Relaxed structures: amorphous SiO2/HfO2 with an oxide layer of 75% W and 25% Zr

Each slab has the added oxide between SiO2 below and HfO2 above. Learned potentials melted, quenched and relaxed it. DFT then relaxed only its middle, for up to 12 steps.

A slab (Hf24O118Si24W6Zr2), relaxed in r2SCAN:
174
Lattice="10.5 0 0 0 10.5 0 0 0 31" pbc="T T F"
O 3.967 4.629 5.432
O 3.258 1.998 5.668
O 1.226 3.705 5.724
O 4.621 7.228 5.765
Si 2.859 3.557 6.027
O 6.643 5.344 6.095
Si 5.016 5.669 6.179
O 6.356 9.007 6.43
O 9.648 1.973 6.496
O 9.304 4.615 6.475
O 8.404 7.239 6.533
O 3.869 9.921 6.484
Si 10.417 3.417 6.706
Si 4.815 8.59 6.699
O 8.76 9.915 6.657
Si 3.644 0.997 6.914
Si 8.084 5.656 6.86
Si 7.81 8.662 7.062
Si 8.967 0.831 7.445
O 5.014 1.647 7.503
O 2.965 3.715 7.639
O 4.716 5.544 7.757
O 7.546 1.38 8.003
O 2.458 1.23 8.056
O 0.539 3.223 8.225
O 4.599 8.04 8.229
O 2.336 6.853 8.413
O 8.011 5.58 8.489
Si 6.07 1.26 8.65
Si 2.073 2.758 8.591
O 9.85 0.458 8.739
Si 3.93 6.607 8.655
O 7.625 8.585 8.695
O 5.637 10.237 9.018
O 10.43 6.488 9.213
O 0.984 8.976 9.304
Si 1.234 7.383 9.508
Si 6.207 8.849 9.451
Si 8.975 5.903 9.778
O 6.077 2.162 9.956
Si 0.002 10.112 9.957
O 2.65 2.747 10.055
O 4.23 6.354 10.212
O 9.094 4.514 10.571
O 8.221 7.009 10.701
O 9.35 9.363 10.798
O 0.794 0.622 10.92
O 5.869 8.6 10.945
O 1.869 7.059 10.95
Si 3.147 6.191 11.466
Si 6.124 2.153 11.6
Si 3.089 3.074 11.59
O 2.795 4.644 11.622
Si 8.798 8.155 11.739
O 6.307 0.576 12.029
O 4.626 2.701 11.959
Si 8.88 3.792 12.033
O 9.908 2.55 12.055
O 7.352 3.128 12.07
Si 0.634 1.527 12.275
Si 6.195 9.472 12.397
O 2.031 2.305 12.51
O 9.961 7.418 12.526
O 7.661 8.831 12.669
O 3.625 6.645 12.903
O 9.296 4.919 13.123
O 5.035 9.077 13.379
O 0.332 0.575 13.529
Si 10.086 6.256 13.702
O 1.195 6.162 13.851
O 2.901 0.146 14.11
Si 2.734 6.449 14.292
O 9.318 6.919 14.933
O 2.978 7.915 14.955
W 3.887 9.565 14.967
O 3.204 5.199 15.168
O 5.717 3.948 15.327
W 0.163 0.541 15.413
O 5.575 10.472 15.377
O 9.29 1.5 15.631
O 0.049 4.353 15.761
O 10.291 9.329 15.875
O 7.541 8.825 15.972
O 1.445 1.288 16.38
W 4.508 4.463 16.402
W 8.93 7.912 16.547
O 3.43 9.977 16.659
O 4.89 6.354 16.752
O 3.615 2.946 16.867
W 6.208 10.315 17.133
O 7.832 6.52 17.178
O 10.483 6.666 17.29
O 7.712 0.539 17.427
W 0.04 4.855 17.403
O 5.139 1.005 17.933
Zr 3.005 1.18 17.974
O 9.075 4.08 18.137
O 1.587 4.207 18.114
O 5.442 4.46 18.128
O 5.763 8.756 18.088
O 9.027 8.757 18.148
Hf 6.217 6.491 18.199
O 1.487 0.096 18.774
O 3.375 2.483 19.741
O 7.039 5.229 19.828
O 3.773 10.422 19.838
O 0.082 5.311 19.914
O 7.008 7.711 19.934
O 3.593 5.066 20.028
O 3.655 7.862 19.968
O 7.062 10.282 20.034
O 0.094 2.732 20.051
O 7.116 2.692 20.052
O 0.152 8.206 20.132
Hf 8.716 9.028 20.128
Zr 1.988 9.198 20.108
Hf 1.802 4.05 20.208
Hf 5.354 3.953 20.172
Hf 8.851 3.958 20.191
Hf 5.352 9.187 20.323
O 9.16 0.183 21.21
Hf 7.14 1.281 21.437
O 1.79 0.17 21.529
Hf 3.612 1.3 21.455
Hf 0.169 1.45 21.549
Hf 3.578 6.512 21.511
Hf 0.124 6.636 21.475
Hf 7.099 6.462 21.561
O 1.8 5.438 21.737
O 5.379 5.36 21.712
O 8.837 5.389 21.691
O 5.34 0.163 21.774
O 5.243 2.667 21.838
O 1.929 2.722 21.937
O 8.757 7.939 21.901
O 8.849 2.641 21.963
O 1.921 7.929 21.955
O 5.37 7.924 21.957
O 0.099 1.541 23.61
O 3.604 1.542 23.615
O 7.101 1.544 23.613
O 0.102 6.791 23.611
O 3.604 6.792 23.613
O 7.097 6.792 23.615
O 0.103 4.067 23.806
O 3.605 4.069 23.806
O 7.098 4.07 23.807
O 0.102 9.319 23.805
O 3.604 9.318 23.806
O 7.1 9.32 23.805
Hf 1.854 2.953 24.093
Hf 5.351 2.951 24.098
Hf 8.851 2.953 24.095
Hf 1.852 8.204 24.092
Hf 5.352 8.202 24.096
Hf 8.851 8.204 24.095
Hf 0.103 0.291 25.195
Hf 3.604 0.288 25.198
Hf 7.103 0.289 25.197
Hf 0.103 5.538 25.194
Hf 3.604 5.538 25.197
Hf 7.101 5.538 25.199
O 1.848 1.584 25.567
O 5.356 1.582 25.573
O 8.854 1.583 25.57
O 1.855 4.391 25.621
O 5.35 4.388 25.628
O 8.851 4.389 25.621
O 1.849 6.832 25.564
O 5.352 6.831 25.571
O 8.854 6.83 25.565
O 1.855 9.643 25.619
O 5.353 9.639 25.624
O 8.851 9.641 25.621

A slab (Hf24O118Si24W6Zr2), relaxed in r2SCAN:
174
Lattice="10.5 0 0 0 10.5 0 0 0 31" pbc="T T F"
O 2.502 4.258 5.424
O 5.231 5.897 5.646
O 10.445 3.09 5.842
Si 3.899 4.96 6.073
O 7.493 2.953 6.268
O 7.966 6.501 6.303
Si 1.437 3.488 6.437
O 4.702 3.563 6.401
Si 9.06 3.06 6.783
Si 6.396 6.218 6.79
O 0.376 6.528 6.816
O 3.147 6.063 7.046
O 2.119 2.193 7.101
Si 6.14 3.351 7.15
Si 9.309 6.097 7.186
O 9.16 4.525 7.427
O 5.918 7.503 7.646
O 6.425 4.864 7.727
Si 1.668 5.991 7.736
O 9.197 1.808 7.816
O 1.319 4.409 7.797
O 5.834 2.175 8.22
O 5.696 10.062 8.384
O 3.481 0.656 8.466
O 9.209 6.753 8.634
Si 2.323 1.757 8.653
Si 6.169 8.598 8.805
Si 5.029 0.92 8.884
O 7.749 8.847 8.996
O 0.892 1.212 9.175
O 1.892 6.64 9.216
Si 9.854 1.72 9.298
Si 8.618 7.691 9.762
O 2.95 2.718 9.876
O 9.608 3.176 9.964
O 5.393 8.234 10.157
O 9.423 0.556 10.388
O 5.069 1.354 10.467
O 9.805 8.451 10.515
Si 1.871 6.071 10.696
O 1.053 4.711 10.836
O 3.423 5.802 10.838
O 7.761 6.74 10.8
Si 4.093 2.534 11.052
Si 10.256 3.883 11.279
Si 9.953 9.832 11.34
O 4.84 3.925 11.488
O 1.38 7.208 11.702
Si 5.093 8.19 11.732
O 3.588 8.794 11.948
O 9.304 5.008 11.964
O 0.968 9.743 12.011
Si 4.297 5.363 12.096
Si 8.062 5.997 12.24
O 5.286 6.663 12.241
O 0.127 2.678 12.278
Si 2.02 8.509 12.426
O 3.592 1.98 12.525
O 8.837 9.792 12.539
O 6.278 8.975 12.571
O 7.017 5.045 13.074
O 8.309 7.276 13.226
Si 7.758 8.801 13.214
O 3.442 5.347 13.461
O 5.855 2.758 13.714
Si 4.468 1.991 13.882
O 8.427 3.021 13.886
O 2.155 8.066 13.964
Si 7.049 3.773 14.075
Zr 10.252 2.462 14.198
O 4.788 0.44 14.355
O 1.343 3.57 14.593
O 7.727 9.26 14.815
O 10.009 0.627 15.025
Zr 3.158 6.649 15.053
O 3.729 2.563 15.201
O 5.206 6.245 15.305
Si 2.498 3.499 15.691
O 6.902 4.123 15.704
O 4.229 8.437 15.752
W 4.125 10.178 15.913
O 2.481 0.071 16.018
W 8.746 10.221 16.003
O 7.721 1.298 16.114
O 2.997 4.922 16.184
O 9.697 3.239 16.266
O 1.823 7.328 16.603
O 10.151 9.087 16.571
W 5.961 5.641 16.802
O 1.753 2.599 16.926
O 7.325 6.615 17.06
O 5.035 0.189 17.421
Hf 7.6 2.861 17.369
O 9.865 6.524 17.482
W 0.494 7.768 17.705
O 8.101 9.936 17.681
W 0.193 3.075 17.779
O 6.026 4.023 17.99
O 9.85 1.438 18.198
O 1.006 4.69 18.177
O 4.891 6.2 18.19
O 8.925 3.954 18.419
O 1.796 9.639 18.521
O 7.063 1.677 19.067
O 1.317 7.098 19.349
O 9.929 8.678 19.284
Hf 5.555 0.226 19.386
O 3.469 1.108 19.54
Hf 8.993 10.459 19.461
O 3.631 3.722 19.689
Hf 5.25 4.997 19.839
O 0.382 3.195 19.864
O 4.029 9.236 19.92
O 7.107 9.551 19.949
Hf 1.897 4.948 19.994
W 2.307 10.256 20.056
Hf 9.15 4.833 20.221
O 0.45 0.285 20.307
O 7.18 4.299 20.294
O 8.649 6.72 20.613
O 3.448 6.024 20.672
O 5.806 6.746 20.808
Hf 0.065 7.69 20.993
O 5.503 1.29 21.131
O 8.806 1.274 21.1
O 0.35 5.682 21.101
Hf 7.165 2.513 21.247
Hf 3.709 2.455 21.292
Hf 4.032 7.787 21.324
Hf 7.277 8.068 21.313
Hf 0.274 2.002 21.456
O 2.022 8.799 21.475
O 2.19 1.07 21.664
O 9.079 3.635 21.826
O 2.013 3.667 21.78
O 5.327 3.754 21.782
O 9.086 8.982 21.8
O 5.543 8.99 21.942
O 0.262 2.525 23.444
O 3.76 2.525 23.445
O 7.262 2.528 23.443
O 0.263 7.776 23.446
O 3.761 7.776 23.447
O 7.265 7.777 23.446
O 0.268 5.053 23.641
O 3.767 5.052 23.64
O 7.267 5.054 23.638
O 0.266 10.302 23.64
O 3.766 10.301 23.64
O 7.266 10.303 23.638
Hf 2.016 3.937 23.93
Hf 5.517 3.939 23.928
Hf 9.017 3.939 23.928
Hf 2.015 9.188 23.932
Hf 5.516 9.189 23.93
Hf 9.016 9.189 23.93
Hf 0.266 1.274 25.028
Hf 3.767 1.275 25.029
Hf 7.267 1.275 25.027
Hf 0.268 6.524 25.031
Hf 3.768 6.522 25.031
Hf 7.268 6.524 25.03
O 2.013 2.567 25.403
O 5.514 2.569 25.399
O 9.014 2.569 25.4
O 2.013 7.817 25.406
O 5.514 7.818 25.402
O 9.016 7.818 25.404
O 2.017 0.126 25.454
O 5.518 0.127 25.453
O 9.016 0.127 25.454
O 2.019 5.376 25.455
O 5.519 5.377 25.454
O 9.018 5.377 25.454

A slab (Hf24O118Si24W6Zr2), relaxed in r2SCAN:
174
Lattice="10.5 0 0 0 10.5 0 0 0 30" pbc="T T F"
O 4.016 4.548 5.11
O 1.372 5.433 5.229
O 9.2 5.596 5.182
O 5.059 8.904 5.191
O 6.581 5.103 5.316
O 3.246 7.139 5.289
O 7.426 7.683 5.355
O 7.062 10.428 5.428
O 5.934 2.507 5.474
O 8.515 2.015 5.577
O 2.529 9.743 5.568
O 0.161 3.307 5.75
Si 2.9 5.617 5.697
Si 5.436 4.038 5.781
Si 7.759 6.128 5.764
O 0.315 0.647 5.88
Si 0.003 4.905 5.903
Si 3.629 8.592 5.861
Si 6.535 8.962 5.857
Si 7.073 1.446 6.007
Si 9.963 1.967 6.28
Si 1.467 10.311 6.653
O 2.956 5.472 7.323
O 5.168 4.098 7.397
O 7.894 6.068 7.375
O 0.84 8.974 7.371
O 10.377 5.223 7.502
O 3.792 8.636 7.497
O 6.391 8.9 7.496
O 7.075 1.338 7.626
O 2.117 0.875 7.726
O 9.82 1.981 7.9
O 5.305 6.587 7.856
Si 4.356 5.309 8.121
O 4.625 1.343 8.205
Si 5.158 8.145 8.238
O 9.131 9.891 8.318
Si 9.157 5.873 8.355
Si 10.339 8.784 8.643
Si 8.885 0.915 8.666
O 9.666 7.344 8.806
Si 3.144 1.196 8.943
Si 6.026 1.615 8.936
O 6.607 3.015 9.459
O 8.605 4.894 9.521
O 4.096 5.219 9.681
O 5.144 8.304 9.804
O 2.996 2.505 9.899
O 2.974 10.45 9.933
O 6.218 0.429 9.991
O 0.633 9.2 9.956
O 8.774 1.222 10.178
Si 7.479 4.09 10.38
Si 1.947 9.551 10.836
O 6.375 5.063 10.984
Si 4.779 5.272 11.165
O 2.903 8.327 11.202
Si 4.51 8.224 11.311
Si 3.41 2.599 11.527
Si 5.824 0.446 11.613
O 8.195 3.279 11.561
O 4.679 1.585 11.675
Si 8.545 1.719 11.763
O 4.001 4.065 11.909
O 4.731 6.722 11.858
O 5.265 9.485 12.025
O 0.38 6.794 12.078
O 1.418 10.31 12.124
O 7.247 0.886 12.292
O 9.963 1.514 12.436
O 2.08 2.268 12.367
Si 0.994 1.177 12.889
O 1.27 4.772 13.678
W 0.877 6.447 13.706
O 2.56 7.286 13.757
O 4.066 1.259 14.332
O 0.08 8.514 14.293
O 0.949 0.876 14.468
O 8.866 3.373 14.633
O 9.589 6.137 14.592
O 4.916 8.116 14.681
W 0.61 9.732 15.392
W 3.493 7.593 15.466
O 2.331 9.297 15.479
O 9.199 0.075 15.616
O 2.531 3.316 15.633
W 9.176 4.724 15.629
W 4.028 2.324 15.684
O 5.527 3.362 15.662
O 4.025 5.809 15.933
O 1.566 6.56 15.917
O 7.633 5.155 16.467
O 0.079 4.354 16.704
Zr 2.127 4.941 16.919
Zr 5.618 4.954 17.024
O 7.57 8.692 17.095
O 0.102 9.285 17.113
O 3.935 1.342 17.168
O 3.785 8.085 17.187
W 8.585 10.137 17.262
O 7.333 0.922 17.432
O 3.952 4.068 17.845
O 5.631 6.445 18.589
O 9.36 0.958 18.735
O 6.342 3.968 18.674
O 2.012 6.284 18.67
O 1.901 1.15 18.939
O 1.768 3.688 18.852
O 9.079 6.507 18.907
Hf 3.617 2.276 19.044
O 9.11 3.544 19.049
O 9.037 9.017 18.962
Hf 7.414 2.269 19.133
O 2.06 8.801 19.114
O 5.594 8.984 19.125
Hf 0.353 7.605 19.214
Hf 7.312 7.701 19.2
Hf 3.874 7.763 19.182
O 5.511 1.568 19.267
Hf 0.291 2.341 19.412
Hf 2.121 5.016 20.411
Hf 5.636 4.955 20.375
Hf 9.041 5.04 20.427
O 3.877 6.155 20.494
Hf 2.042 10.257 20.5
Hf 5.517 10.414 20.528
O 7.442 0.88 20.624
O 0.382 6.152 20.634
O 7.256 6.164 20.607
Hf 9.121 10.252 20.575
O 3.698 0.895 20.677
O 3.836 3.625 20.736
O 0.288 0.929 20.889
O 7.301 3.604 20.934
O 0.251 8.822 20.899
O 7.427 8.832 20.93
O 3.825 8.915 20.945
O 0.352 3.648 20.966
O 2.079 4.763 22.58
O 5.581 4.764 22.579
O 9.079 4.763 22.578
O 2.078 10.016 22.592
O 5.581 10.014 22.589
O 9.078 10.015 22.594
O 2.08 2.235 22.779
O 5.577 2.236 22.78
O 9.078 2.236 22.78
O 2.079 7.489 22.784
O 5.578 7.488 22.783
O 9.079 7.488 22.784
Hf 0.329 3.35 23.061
Hf 3.828 3.349 23.063
Hf 7.327 3.35 23.061
Hf 0.329 8.603 23.076
Hf 3.83 8.601 23.074
Hf 7.329 8.602 23.075
Hf 2.079 0.766 24.174
Hf 5.578 0.764 24.173
Hf 9.077 0.768 24.175
Hf 2.078 6.011 24.166
Hf 5.578 6.011 24.166
Hf 9.078 6.01 24.166
O 0.328 4.715 24.536
O 3.83 4.715 24.536
O 7.331 4.716 24.536
O 3.833 9.967 24.548
O 0.329 1.911 24.591
O 3.827 1.909 24.594
O 7.326 1.911 24.592
O 0.329 7.155 24.595
O 3.827 7.155 24.596
O 7.326 7.156 24.595
O 0.33 9.969 24.551
O 7.327 9.969 24.55

A slab (Hf24O118Si24W6Zr2), relaxed in r2SCAN:
174
Lattice="10.5 0 0 0 10.5 0 0 0 31" pbc="T T F"
O 4.233 2.712 5.522
O 6.726 3.791 5.452
O 1.91 1.123 5.912
O 9.252 4.657 5.948
Si 5.255 3.833 6.137
O 4.84 5.424 6.116
O 0.233 6.815 6.265
O 0.331 9.541 6.287
Si 3.357 1.663 6.438
Si 7.985 3.82 6.48
O 4.16 0.255 6.666
O 8.543 8.26 6.741
O 8.288 2.269 6.799
Si 10.364 5.351 6.904
Si 10.164 8.204 6.9
Si 1.011 0.326 7.013
O 1.026 4.237 7.047
O 6.202 9.382 7.14
O 4.175 7.852 7.272
Si 4.406 6.244 7.482
Si 4.647 9.438 7.519
O 10.489 1.35 7.718
O 2.946 2.609 7.719
O 5.408 3.419 7.734
Si 7.622 9.087 7.794
O 7.623 4.59 7.87
O 3.037 5.492 7.872
Si 8.918 1.454 8.037
Si 2.288 4.052 8.048
O 8.337 10.475 8.13
O 1.908 10.267 8.237
O 9.9 5.67 8.436
O 10.433 8.205 8.514
Si 6.268 4.406 8.723
O 5.475 5.844 8.69
O 4.267 9.809 9.06
O 7.386 8.302 9.179
O 8.599 2.178 9.434
Si 10.288 6.881 9.442
O 1.793 3.673 9.559
Si 2.801 10.168 9.594
O 6.305 3.496 10.018
O 1.193 6.614 10.193
O 2.897 1.143 10.258
O 2.467 8.883 10.539
Si 7.633 2.791 10.649
O 9.267 7.199 10.634
Si 2.27 2.587 10.684
Si 7.837 7.952 10.689
Si 2.18 7.407 11.205
O 6.904 6.761 11.313
O 7.213 1.469 11.468
O 0.949 2.057 11.487
O 3.387 3.481 11.486
O 3.361 6.287 11.501
O 7.995 9.35 11.524
O 7.982 4.12 11.596
Si 3.821 4.877 12.215
Si 7.015 5.358 12.184
Si 7.937 0.294 12.331
O 5.45 4.915 12.432
O 1.522 7.778 12.624
O 9.37 0.965 12.715
Si 0.451 1.328 12.856
O 1.077 10.376 13.227
O 7.821 5.81 13.533
O 2.988 4.732 13.645
O 7.021 10.456 13.611
O 4.343 0.25 13.732
Si 1.044 8.828 13.775
O 0.93 2.538 13.893
O 4.647 8.073 14.031
O 9.992 8.282 14.076
O 0.077 5.153 14.25
W 5.477 9.655 14.372
W 1.44 4.201 14.647
W 8.598 7.135 14.608
O 7.263 8.221 14.828
O 1.981 8.676 15.048
O 7.751 2.615 15.073
Zr 3.44 7.351 15.64
O 2.143 5.783 15.894
O 8.888 6.489 16.144
O 5.24 9.82 16.135
O 1.369 3.477 16.288
O 6.498 4.673 16.482
W 7.107 2.998 16.613
O 5.064 6.884 16.605
O 5.49 2.146 17.009
O 7.576 0.627 17.157
O 10.428 0.349 17.434
O 3.107 8.124 17.555
O 3.803 4.688 17.823
Hf 1.712 4.944 17.805
O 3.43 0.998 17.941
O 8.376 3.305 17.855
O 8.801 8.565 18.01
Zr 5.601 0.206 18.053
Hf 5.586 5.681 18.091
O 10.342 5.063 18.18
W 8.852 10.373 18.247
Hf 1.583 0.99 18.483
Hf 4.12 2.881 18.7
O 1.892 3.078 18.852
O 1.734 9.523 19.151
O 5.777 3.979 19.266
O 1.973 6.542 19.299
W 3.119 8.228 19.322
O 7.04 9.816 19.312
O 8.95 1.352 19.398
Hf 8.941 4.502 19.436
O 5.597 1.5 19.524
O 7.358 6.147 19.478
O 4.468 9.471 19.528
O 4.647 6.861 19.571
O 9.756 9.616 19.934
Hf 8.747 7.819 20.04
O 1.693 1.034 20.5
O 9.783 6.098 20.494
O 3.683 2.966 20.649
O 10.2 3.237 20.582
Si 8.827 1.917 20.946
O 7.868 3.337 20.876
Hf 5.841 2.82 21.195
Hf 1.701 2.991 21.205
Hf 1.119 6.577 21.239
Hf 5.904 6.602 21.238
O 2.275 8.276 21.162
Hf 0.765 9.865 21.224
Hf 6.094 10.027 21.231
O 7.365 8.124 21.352
O 7.463 1.071 21.5
O 1.895 4.859 21.6
O 10.003 1.071 21.823
O 5.279 4.753 21.81
O 10.205 8.127 21.783
O 4.931 8.227 21.826
O 4.895 1.033 21.872
O 0.889 2.913 23.416
O 6.139 2.915 23.415
O 0.887 6.403 23.417
O 6.138 6.405 23.417
O 0.885 9.904 23.413
O 6.135 9.909 23.412
O 3.612 2.905 23.616
O 8.86 2.907 23.61
O 3.609 6.403 23.616
O 8.86 6.406 23.613
O 3.607 9.901 23.61
O 8.858 9.907 23.604
Hf 4.721 1.153 23.897
Hf 9.973 1.156 23.895
Hf 4.726 4.655 23.903
Hf 9.976 4.656 23.9
Hf 4.721 8.153 23.899
Hf 9.972 8.155 23.896
Hf 2.137 2.902 25.003
Hf 7.387 2.905 25
Hf 2.136 6.4 25.005
Hf 7.387 6.405 25.002
Hf 2.135 9.899 25
Hf 7.386 9.905 24.995
O 3.279 1.147 25.423
O 0.839 1.157 25.369
O 6.09 1.159 25.369
O 8.531 1.153 25.421
O 0.842 4.655 25.378
O 3.285 4.651 25.429
O 6.093 4.658 25.379
O 8.535 4.654 25.423
O 0.839 8.152 25.372
O 3.28 8.153 25.427
O 6.091 8.16 25.37
O 8.532 8.159 25.421

A slab (Hf24O118Si24W6Zr2), relaxed in r2SCAN:
174
Lattice="10.5 0 0 0 10.5 0 0 0 31" pbc="T T F"
O 2.177 1.953 5.264
O 4.917 3.121 5.527
O 10.025 1.533 5.683
O 7.594 2.522 5.779
O 1.139 9.95 5.784
O 7.888 10.375 5.911
Si 1.027 1.058 6.043
Si 3.613 2.255 6.037
O 4.228 0.771 6.211
Si 8.544 1.323 6.327
O 7.317 7.693 6.309
Si 6.32 3.353 6.364
O 6.665 4.953 6.371
O 0.892 7.412 6.523
O 9.104 5.886 6.644
O 3.289 8.769 6.662
Si 1.653 8.799 6.832
O 0.946 4.78 6.865
Si 7.343 9.203 6.912
Si 7.544 6.204 6.951
Si 0.102 6.146 7.173
Si 4.272 9.977 7.181
O 3.107 3.1 7.338
O 5.803 9.532 7.303
O 1.308 1.248 7.648
O 6.145 2.661 7.842
Si 2.081 4.221 7.873
O 8.712 1.345 7.972
O 3.034 5.487 8.228
O 8.376 9.32 8.192
O 1.35 9.315 8.373
O 7.179 6.339 8.53
O 3.615 0.023 8.566
Si 2.012 0.276 8.76
O 10.498 6.438 8.753
Si 8.544 0.18 9.096
Si 5.834 2.703 9.406
O 1.461 3.826 9.367
O 4.746 6.7 9.418
O 4.87 3.969 9.504
Si 4.004 5.308 9.527
Si 6.245 7.151 9.694
O 5.237 1.251 9.847
O 5.993 8.779 9.838
O 7.409 0.266 10.203
O 9.786 0.385 10.155
O 1.901 0.658 10.283
O 7.128 3.05 10.306
Si 10.183 6.541 10.31
Si 5.885 10.318 10.401
O 8.925 5.616 10.682
Si 1.706 4.551 10.825
O 3.227 5.063 10.928
O 9.999 8.024 10.93
O 0.929 5.92 11.093
O 6.618 6.555 11.137
Si 9.595 0.669 11.767
Si 2.115 0.579 11.872
Si 7.36 2.908 11.909
Si 7.876 5.886 11.906
O 5.372 10.295 11.932
O 1.249 3.585 12.04
O 3.388 1.579 12.149
O 8.621 1.907 12.114
O 0.598 1.123 12.384
O 7.641 4.391 12.508
Si 9.598 8.252 12.514
O 9.104 9.812 12.522
O 5.994 2.298 12.564
O 2.349 9.699 12.621
Si 4.864 1.139 12.734
O 8.522 7.064 12.839
O 3.658 7.367 13.608
O 0.273 8.077 13.593
W 1.009 2.995 13.794
O 6.242 6.184 13.88
Zr 2.079 8.493 14.249
O 4.628 0.791 14.284
O 9.913 2.822 14.328
O 2.111 1.754 14.53
O 1.559 4.416 14.733
W 4.884 6.71 14.765
O 4.183 5.313 15.598
O 2.866 9.816 15.579
O 10.15 0.087 15.698
W 3.456 1.077 15.796
O 4.3 2.745 16.029
O 2.05 7.229 15.979
O 5.353 8.004 15.977
Hf 2.224 5.264 16.499
O 8.111 9.015 16.927
O 2.193 1.39 17.075
O 4.846 0.704 17.2
W 9.609 10.037 17.211
O 6.998 6.129 17.495
O 0.145 8.562 17.462
O 0.614 5.44 17.633
Hf 6.516 7.976 17.585
O 8.405 1.076 17.752
O 6.919 3.408 17.855
O 2.891 3.727 17.937
Hf 4.869 2.825 17.957
O 3.269 6.32 18.026
Zr 1.887 7.875 18.131
O 3.581 9.132 18.418
O 0.164 0.453 18.594
O 9.991 3.023 18.564
O 6.317 9.746 18.722
Hf 1.413 2.193 18.854
W 8.101 2.436 18.907
W 4.575 10.457 19.014
O 3.671 1.576 19.259
Hf 6.795 5.411 19.335
O 5.002 4.348 19.375
Hf 10.232 5.054 19.45
O 5.675 7.22 19.434
O 6.34 1.653 19.503
O 8.717 6.565 19.483
Hf 3.072 5.075 19.597
O 1.46 6.553 19.702
O 8.308 4.077 19.904
O 1.48 9.057 19.87
O 1.439 3.956 20.013
O 8.78 9.38 20.053
O 8.606 1.479 20.574
Hf 0.055 10.272 20.615
Hf 7.13 10.409 20.622
O 1.354 1.414 20.711
O 4.981 10.128 20.741
Hf 8.714 7.466 21.264
O 10.224 5.784 21.442
O 3.456 5.899 21.4
O 6.805 5.922 21.416
Hf 1.717 7.606 21.409
Hf 5.185 7.622 21.399
O 6.955 8.585 21.62
O 3.429 8.445 21.714
O 10.413 8.493 21.787
O 3.393 3.3 22.228
O 6.836 3.192 22.362
O 10.353 3.165 22.395
O 10.25 0.599 22.545
O 6.85 0.703 22.528
O 3.401 0.881 22.679
Hf 1.68 2.189 22.7
Hf 8.62 2.244 22.806
Hf 5.053 2.249 22.886
O 1.594 6.634 23.182
O 5.096 6.634 23.176
O 8.608 6.63 23.181
Hf 3.366 5.1 23.379
Hf 6.87 5.098 23.378
Hf 10.366 5.097 23.38
O 5.104 9.206 23.847
O 1.615 4.111 23.877
O 5.116 4.114 23.876
O 8.614 4.107 23.886
O 1.599 9.205 23.858
O 8.599 9.201 23.861
Hf 3.346 10.306 24.395
Hf 6.847 10.305 24.407
Hf 10.345 10.303 24.406
O 1.605 1.141 24.561
O 5.103 1.141 24.563
O 8.606 1.137 24.579
Hf 1.601 7.537 24.987
Hf 5.102 7.542 24.982
Hf 8.605 7.533 24.989
O 3.355 6.286 25.119
O 6.856 6.288 25.116
O 10.356 6.282 25.125
O 3.357 8.728 25.699
O 6.845 8.726 25.707
O 10.351 8.723 25.707
